Relaxed structures: I4/mcm AgAuF4(110) on Fm-3m KH(110)

1 cell of AgAuF4(110) on 2 of KH(110), with [1-1-1] along [1-1-2]; the film is strained by +4.1% and +0.0% in the plane and −2.2% along its normal. The learned potential PET-MAD placed the film on the substrate, for up to three pairs of terminations. DFT then relaxed up to 6 Å on each side of the interface, with the rest of the substrate held and the rest of the film rigid, and the same atoms of each slab alone.

The interface (12 Ag, 12 Au, 48 F, 20 H and 20 K atoms), relaxed in r2SCAN+rVV10:
112
Lattice="3.9764 5.6235 0 -3.9764 5.6235 0 0 0 56" pbc="T T F"
K -1.987 2.812 6.801
K -1.987 8.435 6.801
H -1.984 5.625 6.934
H 1.992 5.625 6.934
H -0.006 2.812 8.674
H -0.006 8.435 8.674
K -3.966 5.63 8.763
K 0.01 5.63 8.763
K 1.974 2.811 10.737
K 1.974 8.435 10.737
H -1.988 5.623 10.795
H 1.988 5.623 10.795
K 0 0 12.727
H 0 2.812 12.727
K 0 5.623 12.727
H 0 8.435 12.727
K -1.988 2.812 14.716
K 1.988 2.812 14.716
H -1.988 5.624 14.716
H 1.988 5.623 14.716
K 0 0 16.704
H 0 2.812 16.704
K 0 5.623 16.704
H 0 8.435 16.704
K -1.988 2.812 18.692
K 1.988 2.812 18.692
H -1.988 5.624 18.692
H 1.988 5.623 18.692
H 0.006 2.795 20.571
H 0 8.455 20.618
K -0.01 5.575 20.664
K 0.01 0.045 20.806
K 1.937 8.394 22.545
H -1.879 5.623 22.645
H 1.873 5.602 22.564
K -1.891 8.446 22.608
H -0.014 2.871 23.934
H 0.09 8.086 24.446
K 0.018 5.239 24.833
K 0.147 1.571 26.016
Ag 0.095 8.283 26.063
F 1.766 3.651 26.415
F 1.657 6.347 26.641
F -1.274 6.32 27.058
F -0.904 3.521 27.3
Au -2.369 4.772 27.786
Au 1.61 4.875 27.936
F 0.331 8.833 28.2
F 0.14 0.417 28.279
F 1.554 3.374 29.209
F 1.473 6.186 29.385
Ag -0.346 1.993 29.927
Ag -0.393 7.599 30.01
F -2.173 3.421 30.492
F -2.285 6.199 30.505
F 0.433 3.297 31.874
Au -2.269 4.801 31.873
Au 1.703 4.795 31.87
F 0.231 6.094 31.87
F 2.969 6.293 31.868
F -0.79 9.139 31.87
F -2.186 3.398 33.241
F -2.36 6.206 33.238
Ag -0.284 1.988 33.848
Ag -0.28 7.611 33.779
F 1.796 3.395 34.394
F 1.621 6.207 34.394
F 0.231 0.47 35.759
F -0.79 3.516 35.758
Au -2.273 4.796 35.759
Au 1.707 4.801 35.761
F -1.007 6.293 35.756
F 0.433 8.921 35.762
F 1.791 3.398 37.13
F 1.616 6.205 37.127
Ag -0.28 1.988 37.667
Ag -0.284 7.612 37.736
F -2.181 3.395 38.282
F -2.355 6.207 38.283
Au -2.269 4.801 39.649
Au 1.703 4.795 39.647
F 0.231 6.094 39.647
F 2.969 6.293 39.645
F -0.79 9.139 39.647
F 0.433 3.297 39.651
F -2.186 3.398 41.018
F -2.36 6.206 41.015
Ag -0.284 1.988 41.625
Ag -0.28 7.611 41.556
F 1.796 3.395 42.171
F 1.621 6.207 42.171
F 0.231 0.47 43.535
F -0.79 3.516 43.535
Au -2.273 4.796 43.535
Au 1.707 4.801 43.538
F -1.007 6.293 43.533
F 0.433 8.921 43.539
F 1.768 3.385 44.882
F 1.643 6.215 44.882
Ag -0.283 1.988 45.412
Ag -0.284 7.603 45.604
F -2.102 3.446 46.269
F -2.433 6.155 46.264
F 0.409 3.348 47.398
Au 1.706 4.785 47.385
F 0.261 6.075 47.4
F 2.999 6.225 47.366
F -0.825 9.116 47.408
Au -2.28 4.801 47.665
F -2.038 3.453 49.064
F -2.546 6.151 49.057
Ag -0.32 1.977 49.156

The strained slab of I4/mcm AgAuF4(110) alone (12 Ag, 12 Au and 48 F atoms), relaxed in r2SCAN+rVV10:
72
Lattice="3.9764 5.6235 0 -3.9764 5.6235 0 0 0 36" pbc="T T F"
Ag -0.264 7.583 6.584
F 1.993 3.43 6.686
F 1.478 6.134 6.689
Au 1.746 4.783 8.078
F -0.793 3.461 8.332
F -3.651 6.079 8.336
F 0.458 8.951 8.341
Au -2.222 4.77 8.35
F -0.927 6.213 8.363
F 1.916 3.42 9.467
F 1.597 6.146 9.469
Ag -0.235 1.964 10.141
Ag -0.233 7.595 10.295
F -2.159 3.368 10.825
F -2.283 6.198 10.825
F 0.48 3.28 12.169
Au -2.222 4.783 12.168
Au 1.751 4.778 12.166
F 0.279 6.076 12.166
F 3.016 6.275 12.164
F -0.743 9.122 12.166
F -2.138 3.381 13.537
F -2.313 6.188 13.534
Ag -0.237 1.971 14.144
Ag -0.233 7.594 14.075
F 1.843 3.378 14.689
F 1.669 6.189 14.69
F 0.279 0.453 16.054
F -0.743 3.498 16.054
Au -2.226 4.778 16.054
Au 1.755 4.783 16.057
F -0.96 6.275 16.052
F 0.48 8.903 16.058
F 1.838 3.381 17.425
F 1.663 6.188 17.422
Ag -0.233 1.97 17.963
Ag -0.237 7.594 18.032
F -2.134 3.378 18.578
F -2.307 6.189 18.578
F 0.48 3.28 19.946
Au -2.222 4.783 19.945
Au 1.751 4.778 19.943
F 0.279 6.076 19.943
F 3.016 6.275 19.94
F -0.743 9.122 19.942
F -2.138 3.381 21.314
F -2.313 6.188 21.311
Ag -0.237 1.971 21.92
Ag -0.233 7.594 21.851
F 1.843 3.378 22.466
F 1.669 6.189 22.467
F 0.279 0.453 23.831
F -0.743 3.498 23.831
Au -2.226 4.778 23.831
Au 1.755 4.783 23.833
F -0.96 6.275 23.829
F 0.48 8.903 23.834
F 1.815 3.368 25.178
F 1.69 6.197 25.178
Ag -0.235 1.97 25.707
Ag -0.237 7.585 25.899
F -2.055 3.428 26.564
F -2.386 6.137 26.56
F 0.457 3.33 27.694
Au 1.753 4.767 27.681
F 0.309 6.057 27.696
F 3.046 6.207 27.661
F -0.777 9.098 27.703
Au -2.232 4.784 27.961
F -1.991 3.435 29.36
F -2.499 6.133 29.353
Ag -0.272 1.959 29.451
